Relaxed structures from a DFT study of Pt on Ge's site at the perfect screw dislocation in Ge (Fd-3m)

They can include metastable forms and reference structures, such as a clean host or a free molecule. Learned potentials proposed many of the starting structures, and made any amorphous part.

The defect in the perfect supercell (Ge575Pt, charge -1, net moment 1 μB), relaxed in r2SCAN:
576
Lattice="20.8635 -19.6703 0 20.8635 19.6703 0 0 0 16.0607" pbc="T T T"
Ge 20.866 -17.209 0.002
Ge 23.183 -16.388 -0.001
Ge 16.227 -13.937 0.003
Ge 18.544 -13.115 0
Ge 11.591 -10.658 0.003
Ge 13.908 -9.837 0
Ge 13.907 -7.377 -0.001
Ge 9.273 -6.555 0.002
Ge 9.273 -4.096 0.001
Ge 37.113 -4.101 0.018
Ge 4.639 -3.275 0.005
Ge 32.446 -3.264 0.027
Ge 4.64 -0.815 0.002
Ge 32.449 -0.808 0.017
Ge 39.417 -0.817 0.01
Ge 0.005 0.004 0.006
Ge 6.958 0.009 -0.001
Ge 34.771 -0.005 0.01
Ge 20.863 2.459 -0.001
Ge 27.817 2.456 0.001
Ge 34.773 2.453 0.008
Ge 23.182 3.279 0
Ge 30.136 3.274 0.006
Ge 37.09 3.275 0.005
Ge 23.182 5.737 0.003
Ge 30.136 5.733 0.005
Ge 18.547 6.562 0.002
Ge 25.5 6.557 0.004
Ge 32.454 6.553 0.004
Ge 18.547 9.02 0.005
Ge 25.501 9.016 0.005
Ge 20.867 9.837 0.008
Ge 27.819 9.835 0.005
Ge 20.872 12.295 0.013
Ge 27.82 12.294 0.004
Ge 23.188 13.115 0.008
Ge 23.185 15.574 0.008
Ge 18.557 16.399 0.016
Ge 16.355 13.118 0.083
Ge 31.331 -7.354 1.933
Ge 19.704 -16.392 2.01
Ge 19.705 -13.934 2.007
Ge 26.666 -13.924 1.999
Ge 15.067 -13.116 2.01
Ge 22.023 -13.112 2.004
Ge 15.067 -10.657 2.008
Ge 22.024 -10.654 2.001
Ge 28.99 -10.639 1.985
Ge 10.432 -9.836 2.01
Ge 17.384 -9.836 2.005
Ge 24.342 -9.833 1.996
Ge 31.31 -9.812 1.976
Ge 10.431 -7.377 2.009
Ge 17.383 -7.377 2.004
Ge 24.345 -7.375 1.992
Ge 12.747 -6.556 2.006
Ge 19.7 -6.558 2.001
Ge 26.666 -6.557 1.98
Ge 33.667 -6.556 1.969
Ge 5.798 -4.096 2.012
Ge 12.749 -4.096 2.006
Ge 19.703 -4.099 2.001
Ge 26.658 -4.099 2
Ge 33.612 -4.1 2.022
Ge 8.115 -3.274 2.009
Ge 15.066 -3.276 2.003
Ge 22.021 -3.279 2.001
Ge 28.976 -3.282 1.998
Ge 35.934 -3.284 2.018
Ge 1.164 -0.817 2.014
Ge 8.116 -0.814 2.006
Ge 15.067 -0.816 2.002
Ge 22.022 -0.82 2.003
Ge 28.976 -0.823 2.006
Ge 35.933 -0.826 2.018
Ge 3.481 0.005 2.01
Ge 10.433 0.009 2.003
Ge 17.385 0.002 2.003
Ge 24.34 -0.001 2.004
Ge 31.291 0.006 2.023
Ge 38.25 -0.002 2.016
Ge 3.481 2.464 2.006
Ge 10.434 2.47 2
Ge 17.386 2.461 2.004
Ge 24.341 2.457 2.007
Ge 31.292 2.462 2.019
Ge 38.251 2.456 2.013
Ge 5.799 3.287 2.003
Ge 12.75 3.298 1.996
Ge 19.705 3.28 2.006
Ge 26.659 3.277 2.009
Ge 33.612 3.274 2.015
Ge 19.705 5.739 2.009
Ge 26.659 5.736 2.011
Ge 33.613 5.733 2.012
Ge 12.751 5.762 1.988
Ge 8.12 6.572 1.994
Ge 15.072 6.576 2.001
Ge 22.024 6.558 2.011
Ge 28.977 6.555 2.013
Ge 15.069 9.04 1.989
Ge 22.026 9.017 2.015
Ge 28.978 9.014 2.012
Ge 17.398 9.836 2.021
Ge 24.343 9.837 2.014
Ge 24.347 12.296 2.017
Ge 19.762 13.115 2.049
Ge 26.663 13.115 2.013
Ge 19.715 15.573 2.023
Ge 22.029 16.395 2.019
Ge 17.467 12.29 2.075
Ge 20.865 -17.212 4.018
Ge 23.183 -16.39 4.014
Ge 16.227 -13.937 4.018
Ge 23.185 -13.931 4.011
Ge 18.544 -13.115 4.015
Ge 25.503 -13.108 4.007
Ge 11.59 -10.657 4.018
Ge 18.544 -10.656 4.012
Ge 25.506 -10.649 4.003
Ge 13.907 -9.837 4.015
Ge 20.862 -9.835 4.008
Ge 27.826 -9.829 3.995
Ge 13.905 -7.377 4.013
Ge 20.861 -7.377 4.006
Ge 27.833 -7.37 3.985
Ge 9.274 -6.555 4.018
Ge 16.22 -6.556 4.009
Ge 23.18 -6.557 4
Ge 30.16 -6.555 3.958
Ge 9.273 -4.096 4.016
Ge 16.224 -4.097 4.01
Ge 23.179 -4.099 4.008
Ge 30.14 -4.098 4.005
Ge 37.092 -4.1 4.029
Ge 4.64 -3.275 4.021
Ge 11.59 -3.274 4.013
Ge 18.543 -3.279 4.008
Ge 25.498 -3.28 4.007
Ge 32.459 -3.282 4.03
Ge 4.64 -0.816 4.018
Ge 11.591 -0.814 4.011
Ge 18.544 -0.821 4.009
Ge 25.499 -0.821 4.012
Ge 32.454 -0.824 4.026
Ge 39.409 -0.822 4.024
Ge 0 0 4.021
Ge 6.957 0.006 4.015
Ge 13.908 0.008 4.008
Ge 20.862 0.001 4.01
Ge 27.817 -0.002 4.013
Ge 34.773 -0.005 4.025
Ge 6.958 2.465 4.011
Ge 13.907 2.469 4.005
Ge 20.863 2.459 4.013
Ge 27.817 2.457 4.017
Ge 34.772 2.453 4.023
Ge 9.275 3.289 4.008
Ge 16.227 3.284 4.01
Ge 23.182 3.279 4.015
Ge 30.134 3.28 4.026
Ge 37.09 3.275 4.021
Ge 9.277 5.748 4.003
Ge 16.227 5.745 4.01
Ge 23.183 5.737 4.018
Ge 30.135 5.737 4.023
Ge 11.595 6.572 4.001
Ge 18.549 6.556 4.02
Ge 25.501 6.558 4.019
Ge 32.454 6.554 4.02
Ge 11.595 9.032 3.991
Ge 18.552 9.012 4.025
Ge 25.502 9.016 4.021
Ge 13.918 9.845 4.006
Ge 20.871 9.836 4.026
Ge 27.82 9.835 4.021
Ge 13.914 12.302 4.016
Ge 27.821 12.294 4.022
Ge 16.238 13.111 4.039
Ge 23.209 13.115 4.038
Ge 23.188 15.574 4.027
Ge 18.547 16.389 4.029
Ge 20.901 12.294 4.05
Ge 19.702 -16.395 6.025
Ge 19.704 -13.936 6.022
Ge 26.661 -13.929 6.015
Ge 15.066 -13.117 6.025
Ge 22.022 -13.114 6.018
Ge 15.066 -10.658 6.023
Ge 22.022 -10.655 6.015
Ge 28.98 -10.648 6.006
Ge 10.433 -9.836 6.026
Ge 17.383 -9.837 6.019
Ge 24.341 -9.834 6.01
Ge 10.433 -7.377 6.025
Ge 17.378 -7.378 6.014
Ge 24.341 -7.375 6.005
Ge 31.297 -7.37 5.985
Ge 12.749 -6.556 6.022
Ge 19.692 -6.557 6.009
Ge 26.663 -6.558 5.996
Ge 33.618 -6.56 6.033
Ge 5.798 -4.096 6.029
Ge 12.749 -4.097 6.021
Ge 19.7 -4.098 6.016
Ge 26.659 -4.099 6.013
Ge 33.61 -4.103 6.043
Ge 8.115 -3.275 6.025
Ge 15.066 -3.275 6.018
Ge 22.018 -3.278 6.014
Ge 28.979 -3.282 6.015
Ge 35.931 -3.287 6.04
Ge 1.159 -0.821 6.029
Ge 8.115 -0.816 6.022
Ge 15.066 -0.816 6.016
Ge 22.02 -0.819 6.017
Ge 28.977 -0.823 6.02
Ge 35.929 -0.828 6.035
Ge 3.477 0.001 6.025
Ge 10.432 0.006 6.019
Ge 17.386 0 6.016
Ge 24.338 0.001 6.018
Ge 31.297 -0.007 6.035
Ge 38.247 -0.006 6.032
Ge 3.478 2.46 6.022
Ge 10.433 2.465 6.016
Ge 17.387 2.458 6.016
Ge 24.34 2.459 6.022
Ge 31.295 2.452 6.031
Ge 38.248 2.453 6.028
Ge 5.796 3.282 6.019
Ge 12.75 3.286 6.015
Ge 19.705 3.277 6.022
Ge 26.658 3.279 6.023
Ge 33.613 3.272 6.031
Ge 12.749 5.745 6.011
Ge 19.707 5.735 6.027
Ge 26.659 5.737 6.026
Ge 33.612 5.731 6.028
Ge 8.116 6.564 6.012
Ge 15.069 6.561 6.019
Ge 22.025 6.556 6.027
Ge 28.977 6.556 6.03
Ge 15.068 9.02 6.017
Ge 22.027 9.014 6.032
Ge 28.978 9.015 6.029
Ge 10.436 9.842 6.003
Ge 17.388 9.836 6.03
Ge 24.345 9.835 6.031
Ge 17.386 12.294 6.05
Ge 24.357 12.294 6.043
Ge 19.707 13.112 6.042
Ge 26.67 13.115 6.035
Ge 19.703 15.57 6.038
Ge 22.022 16.391 6.033
Ge 20.861 -17.216 8.033
Ge 23.179 -16.393 8.03
Ge 16.225 -13.94 8.033
Ge 23.18 -13.935 8.026
Ge 18.542 -13.118 8.029
Ge 25.498 -13.112 8.023
Ge 11.591 -10.658 8.034
Ge 18.542 -10.659 8.026
Ge 25.498 -10.654 8.018
Ge 13.908 -9.837 8.031
Ge 20.858 -9.837 8.021
Ge 27.816 -9.834 8.015
Ge 13.908 -7.378 8.029
Ge 20.846 -7.378 8.012
Ge 27.811 -7.375 8.008
Ge 9.279 -6.556 8.035
Ge 16.224 -6.556 8.026
Ge 23.158 -6.557 8.002
Ge 30.132 -6.56 7.995
Ge 9.275 -4.097 8.032
Ge 16.225 -4.097 8.026
Ge 23.176 -4.098 8.019
Ge 30.132 -4.101 8.025
Ge 4.635 -3.278 8.036
Ge 11.591 -3.276 8.029
Ge 18.543 -3.278 8.024
Ge 25.495 -3.278 8.019
Ge 4.636 -0.819 8.033
Ge 11.591 -0.817 8.027
Ge 18.544 -0.819 8.025
Ge 25.497 -0.82 8.024
Ge 32.452 -0.835 8.045
Ge 39.404 -0.827 8.041
Ge 6.954 0.002 8.03
Ge 13.909 0.004 8.025
Ge 20.863 0 8.027
Ge 27.816 0.001 8.026
Ge 34.77 -0.012 8.045
Ge 34.77 2.447 8.039
Ge 6.955 2.461 8.027
Ge 13.909 2.462 8.023
Ge 20.863 2.458 8.03
Ge 27.817 2.458 8.03
Ge 9.272 3.283 8.024
Ge 16.229 3.275 8.023
Ge 23.182 3.278 8.031
Ge 30.137 3.271 8.039
Ge 37.087 3.271 8.036
Ge 9.273 5.742 8.021
Ge 16.23 5.731 8.023
Ge 23.183 5.736 8.034
Ge 30.137 5.732 8.037
Ge 11.591 6.563 8.02
Ge 18.546 6.557 8.032
Ge 25.501 6.556 8.035
Ge 32.455 6.552 8.036
Ge 11.588 9.021 8.018
Ge 18.547 9.016 8.037
Ge 25.503 9.014 8.037
Ge 13.909 9.835 8.027
Ge 20.865 9.835 8.038
Ge 27.82 9.836 8.037
Ge 27.827 12.295 8.04
Ge 23.181 13.113 8.043
Ge 23.18 15.571 8.041
Ge 18.537 16.384 8.046
Ge 20.859 19.666 8.037
Ge 37.081 -4.106 8.055
Ge 32.456 -3.295 8.059
Ge 13.896 12.291 8.059
Ge 20.86 12.294 8.051
Ge 16.219 13.105 8.06
Ge 19.699 -16.399 10.041
Ge 19.7 -13.94 10.037
Ge 26.657 -13.933 10.031
Ge 15.066 -13.119 10.041
Ge 22.017 -13.117 10.033
Ge 15.067 -10.659 10.038
Ge 22.017 -10.659 10.029
Ge 28.974 -10.652 10.024
Ge 10.433 -9.836 10.041
Ge 17.384 -9.838 10.035
Ge 24.332 -9.836 10.024
Ge 31.292 -9.831 10.026
Ge 10.436 -7.377 10.042
Ge 17.383 -7.378 10.033
Ge 24.302 -7.378 10.006
Ge 31.275 -7.371 10.01
Ge 12.752 -6.556 10.038
Ge 19.7 -6.558 10.029
Ge 26.605 -6.556 9.991
Ge 5.797 -4.097 10.043
Ge 12.75 -4.097 10.037
Ge 19.702 -4.099 10.031
Ge 26.65 -4.099 10.025
Ge 8.114 -3.277 10.039
Ge 15.067 -3.276 10.034
Ge 22.02 -3.28 10.03
Ge 28.969 -3.275 10.029
Ge 1.155 -0.824 10.045
Ge 8.114 -0.818 10.037
Ge 15.067 -0.816 10.034
Ge 22.022 -0.821 10.034
Ge 28.972 -0.82 10.033
Ge 3.473 -0.002 10.04
Ge 10.431 0.003 10.034
Ge 17.386 0.002 10.034
Ge 24.34 -0.001 10.034
Ge 38.241 -0.012 10.05
Ge 31.296 2.444 10.049
Ge 38.245 2.447 10.044
Ge 3.475 2.457 10.037
Ge 10.431 2.462 10.032
Ge 17.386 2.46 10.035
Ge 24.341 2.457 10.038
Ge 5.793 3.279 10.034
Ge 12.749 3.282 10.03
Ge 19.704 3.28 10.037
Ge 26.659 3.277 10.04
Ge 33.612 3.267 10.047
Ge 12.749 5.74 10.029
Ge 19.705 5.738 10.04
Ge 26.66 5.735 10.042
Ge 33.613 5.728 10.044
Ge 15.071 6.547 10.029
Ge 8.111 6.56 10.029
Ge 22.023 6.557 10.041
Ge 28.978 6.555 10.043
Ge 15.072 9.002 10.026
Ge 22.024 9.016 10.045
Ge 28.979 9.014 10.043
Ge 17.384 9.834 10.044
Ge 24.342 9.835 10.043
Ge 24.346 12.294 10.046
Ge 26.663 13.114 10.043
Ge 22.014 16.387 10.048
Ge 33.608 -6.587 10.098
Ge 33.599 -4.127 10.079
Ge 35.918 -3.3 10.068
Ge 35.925 -0.84 10.055
Ge 31.297 -0.02 10.056
Ge 17.361 12.292 10.08
Ge 19.689 13.108 10.059
Ge 19.694 15.566 10.057
Ge 20.859 -17.22 12.048
Ge 23.176 -16.397 12.045
Ge 16.224 -13.942 12.049
Ge 23.176 -13.939 12.041
Ge 18.541 -13.119 12.045
Ge 25.493 -13.117 12.038
Ge 11.591 -10.658 12.049
Ge 18.542 -10.659 12.043
Ge 25.49 -10.661 12.032
Ge 13.909 -9.837 12.046
Ge 20.86 -9.837 12.039
Ge 27.803 -9.838 12.028
Ge 13.909 -7.377 12.045
Ge 20.857 -7.378 12.038
Ge 27.729 -7.383 11.991
Ge 9.275 -6.556 12.048
Ge 16.226 -6.557 12.042
Ge 23.174 -6.558 12.032
Ge 30.011 -6.558 11.954
Ge 9.274 -4.096 12.047
Ge 16.226 -4.097 12.042
Ge 23.178 -4.099 12.038
Ge 30.124 -4.105 12.028
Ge 4.636 -3.278 12.05
Ge 11.591 -3.275 12.044
Ge 18.544 -3.278 12.04
Ge 25.496 -3.28 12.038
Ge 4.636 -0.819 12.047
Ge 11.591 -0.816 12.042
Ge 18.545 -0.819 12.041
Ge 25.499 -0.822 12.041
Ge 6.953 0.002 12.044
Ge 13.909 0.006 12.041
Ge 20.863 0 12.042
Ge 27.818 -0.003 12.045
Ge 6.954 2.46 12.042
Ge 13.909 2.465 12.04
Ge 20.863 2.459 12.044
Ge 27.817 2.455 12.047
Ge 9.27 3.281 12.039
Ge 16.228 3.283 12.043
Ge 23.182 3.278 12.046
Ge 9.271 5.739 12.037
Ge 16.227 5.741 12.044
Ge 23.182 5.737 12.048
Ge 11.587 6.56 12.034
Ge 18.546 6.56 12.047
Ge 25.5 6.557 12.049
Ge 11.588 9.016 12.036
Ge 13.912 9.812 12.033
Ge 37.066 -4.128 12.082
Ge 32.464 -3.34 12.115
Ge 32.452 -0.863 12.067
Ge 39.4 -0.835 12.058
Ge 34.765 -0.023 12.064
Ge 34.768 2.441 12.056
Ge 30.136 3.274 12.051
Ge 37.086 3.267 12.052
Ge 30.136 5.733 12.05
Ge 32.454 6.553 12.05
Ge 18.544 9.018 12.053
Ge 25.501 9.015 12.051
Ge 20.863 9.836 12.051
Ge 27.819 9.835 12.05
Ge 20.87 12.294 12.055
Ge 27.821 12.294 12.05
Ge 16.158 13.083 12.092
Ge 23.186 13.113 12.052
Ge 23.182 15.572 12.053
Ge 18.523 16.375 12.065
Ge 20.855 19.661 12.052
Ge 13.817 12.257 12.173
Ge 31.292 -7.285 13.858
Ge 26.66 -13.929 14.045
Ge 22.019 -13.116 14.049
Ge 22.02 -10.656 14.046
Ge 28.985 -10.639 14.032
Ge 24.337 -9.835 14.042
Ge 31.292 -9.764 14.012
Ge 17.384 -7.378 14.05
Ge 24.331 -7.376 14.043
Ge 19.7 -6.558 14.047
Ge 26.646 -6.559 14.036
Ge 19.702 -4.099 14.048
Ge 26.658 -4.1 14.043
Ge 15.067 -3.276 14.049
Ge 22.02 -3.279 14.047
Ge 28.979 -3.285 14.046
Ge 15.068 -0.816 14.049
Ge 22.022 -0.82 14.049
Ge 10.432 0.006 14.05
Ge 17.386 0.002 14.049
Ge 24.341 -0.001 14.05
Ge 10.433 2.466 14.047
Ge 17.386 2.461 14.05
Ge 5.795 3.283 14.049
Ge 12.75 3.29 14.047
Ge 12.752 5.75 14.043
Ge 8.113 6.57 14.04
Ge 19.7 -16.398 14.056
Ge 19.702 -13.938 14.053
Ge 15.067 -13.118 14.056
Ge 15.067 -10.658 14.054
Ge 10.432 -9.836 14.056
Ge 17.384 -9.837 14.051
Ge 10.433 -7.377 14.055
Ge 12.75 -6.556 14.052
Ge 33.578 -4.238 14.147
Ge 5.797 -4.096 14.057
Ge 12.75 -4.096 14.051
Ge 8.114 -3.275 14.054
Ge 35.885 -3.329 14.088
Ge 35.921 -0.855 14.071
Ge 1.16 -0.821 14.059
Ge 8.115 -0.816 14.052
Ge 28.976 -0.827 14.052
Ge 3.477 0.001 14.055
Ge 31.295 -0.008 14.061
Ge 38.24 -0.016 14.065
Ge 38.245 2.446 14.06
Ge 3.478 2.459 14.052
Ge 24.34 2.457 14.053
Ge 31.294 2.452 14.058
Ge 19.705 3.28 14.052
Ge 26.659 3.277 14.055
Ge 33.612 3.271 14.061
Ge 19.704 5.739 14.055
Ge 26.659 5.736 14.056
Ge 33.613 5.731 14.058
Ge 15.071 6.566 14.053
Ge 22.023 6.558 14.056
Ge 28.977 6.555 14.058
Ge 15.064 9.024 14.055
Ge 22.024 9.017 14.059
Ge 28.978 9.014 14.057
Ge 17.385 9.842 14.06
Ge 24.342 9.836 14.058
Ge 17.396 12.302 14.072
Ge 24.345 12.295 14.06
Ge 19.713 13.111 14.062
Ge 26.662 13.115 14.058
Ge 19.705 15.569 14.066
Ge 22.022 16.391 14.061
Pt 33.564 -6.636 14.151
Ge 25.504 -10.649 16.048
Ge 27.822 -9.825 16.039
Ge 27.838 -7.368 16.032
Ge 30.175 -6.561 15.96
Ge 9.285 5.762 16.046
Ge 11.601 6.609 16.038
Ge 11.614 9.083 16.016
Ge 13.933 9.929 16.042
Ge 14.058 12.416 16.007
Ge 23.184 -13.93 16.056
Ge 25.502 -13.108 16.052
Ge 18.544 -10.657 16.058
Ge 20.862 -9.836 16.055
Ge 20.859 -7.377 16.054
Ge 16.224 -6.557 16.057
Ge 23.175 -6.557 16.051
Ge 16.226 -4.097 16.057
Ge 23.18 -4.099 16.054
Ge 30.137 -4.105 16.057
Ge 11.59 -3.275 16.059
Ge 18.543 -3.278 16.056
Ge 25.499 -3.281 16.052
Ge 11.591 -0.815 16.057
Ge 18.544 -0.819 16.056
Ge 25.499 -0.822 16.057
Ge 13.908 0.006 16.056
Ge 20.863 0 16.057
Ge 27.818 -0.003 16.058
Ge 6.961 2.47 16.056
Ge 13.909 2.466 16.054
Ge 9.279 3.298 16.053
Ge 16.228 3.283 16.058
Ge 16.228 5.742 16.059
